Relaxed structures: I41/amd Sn(110) on I4/mmm Rb2HgO2(001)

5 cells of Sn(110) on 4 of Rb2HgO2(001), with [1-10] along [010]; the film is strained by +2.6% and −1.0% in the plane and −0.3% along its normal. The learned potential PET-MAD placed the film on the substrate, for up to three pairs of terminations. DFT then relaxed up to 6 Å on each side of the interface, with the rest of the substrate held and the rest of the film rigid, and the same atoms of each slab alone.

The interface (Hg12O24Rb24Sn30), relaxed in r2SCAN+rVV10:
90
Lattice="-8.1744 0 0 -4.0872 -8.1744 0 0 0 46.08" pbc="T T F"
Rb -10.211 -6.123 6.865
Rb -6.124 -6.123 6.865
Rb -6.124 -2.036 6.865
Rb -2.037 -2.036 6.865
O -12.253 -8.163 7.365
O -8.166 -8.163 7.365
O -8.166 -4.076 7.365
O -4.079 -4.076 7.365
Hg -12.258 -8.168 9.335
Hg -8.171 -8.168 9.335
Hg -8.171 -4.081 9.335
Hg -4.083 -4.081 9.335
O -8.174 -4.087 11.304
O -4.087 -4.087 11.304
O -4.087 0 11.304
O 0 0 11.304
Rb -10.218 -6.131 11.706
Rb -6.131 -6.131 11.706
Rb -6.131 -2.044 11.706
Rb -2.044 -2.044 11.706
Rb -8.174 -4.087 14.065
Rb -4.087 -4.087 14.065
Rb -4.087 0 14.065
Rb 0 0 14.065
O -10.218 -6.131 14.467
O -6.131 -6.131 14.467
O -6.131 -2.044 14.467
O -2.044 -2.044 14.467
Hg -10.218 -6.131 16.451
Hg -6.131 -6.131 16.451
Hg -6.131 -2.044 16.451
Hg -2.044 -2.044 16.451
O -10.218 -6.131 18.435
O -6.131 -6.131 18.435
O -6.131 -2.044 18.435
O -2.044 -2.044 18.435
Rb -8.174 -4.087 18.837
Rb -4.087 -4.087 18.837
Rb -4.087 0 18.837
Rb 0 0 18.837
Rb -10.218 -6.131 21.196
Rb -6.131 -6.131 21.196
Rb -6.131 -2.044 21.196
Rb -2.044 -2.044 21.196
O -8.172 -4.066 21.488
O -4.084 -4.109 21.486
O -8.173 -0.001 21.489
O -4.09 -0.001 22.196
Hg -4.099 -8.169 23.461
Hg -8.194 -4.152 23.455
Hg -4.102 -4.008 23.451
Hg -4.111 -0.009 24.153
O -4.117 -8.161 25.411
O -8.218 -4.246 25.403
O -4.126 -3.9 25.399
Rb -6.01 -5.963 25.992
Rb -1.919 -2.181 26.02
Rb -10.423 -5.988 26.056
Rb -6.331 -2.16 26.062
O -4.124 -0.006 26.2
Sn -8.121 -8.132 28.313
Sn -4.189 -3.34 29.045
Sn -8.268 -4.996 29.082
Sn -4.269 -6.664 29.197
Sn -8.306 -1.733 29.248
Sn -5.837 -1.511 30.826
Sn -10.027 -6.581 30.918
Sn -6.006 -4.82 30.96
Sn -1.978 -3.316 31.001
Sn -1.977 -0.023 31.026
Sn -7.979 -6.778 33.125
Sn -3.834 -5.211 33.092
Sn -7.981 -3.518 33.144
Sn -3.901 -1.924 33.139
Sn -7.976 -0.315 33.111
Sn -9.814 -8.169 35.118
Sn -5.727 -6.534 35.118
Sn -9.814 -4.899 35.118
Sn -5.727 -3.264 35.118
Sn -1.639 -1.629 35.118
Sn -3.683 -7.365 37.229
Sn -7.77 -5.73 37.229
Sn -3.683 -4.095 37.229
Sn -7.77 -2.46 37.229
Sn -3.683 -0.825 37.229
Sn -5.729 -8.169 39.225
Sn -9.816 -6.534 39.225
Sn -5.729 -4.9 39.225
Sn -1.642 -3.265 39.225
Sn -5.729 -1.63 39.225

The strained slab of I41/amd Sn(110) alone (Sn30), relaxed in r2SCAN+rVV10:
30
Lattice="-8.1744 0 0 -4.0872 -8.1744 0 0 0 24" pbc="T T F"
Sn -11.421 -8.041 6.898
Sn -7.332 -6.405 6.896
Sn -3.245 -4.768 6.895
Sn -7.332 -3.131 6.895
Sn -3.248 -1.498 6.896
Sn -5.539 -8.151 8.796
Sn -9.624 -6.516 8.793
Sn -5.538 -4.88 8.792
Sn -9.625 -3.244 8.793
Sn -5.538 -1.611 8.796
Sn -7.609 -7.857 11.006
Sn -3.522 -6.222 11.004
Sn -7.609 -4.589 11.004
Sn -3.521 -2.954 11.005
Sn -7.608 -1.319 11.006
Sn -9.866 -8.119 12.988
Sn -5.779 -6.484 12.988
Sn -9.866 -4.849 12.988
Sn -5.779 -3.215 12.988
Sn -1.692 -1.58 12.988
Sn -3.735 -7.315 15.099
Sn -7.822 -5.68 15.099
Sn -3.735 -4.045 15.099
Sn -7.822 -2.41 15.099
Sn -3.735 -0.776 15.099
Sn -5.782 -8.12 17.095
Sn -9.869 -6.485 17.095
Sn -5.782 -4.85 17.095
Sn -1.694 -3.215 17.095
Sn -5.782 -1.58 17.095
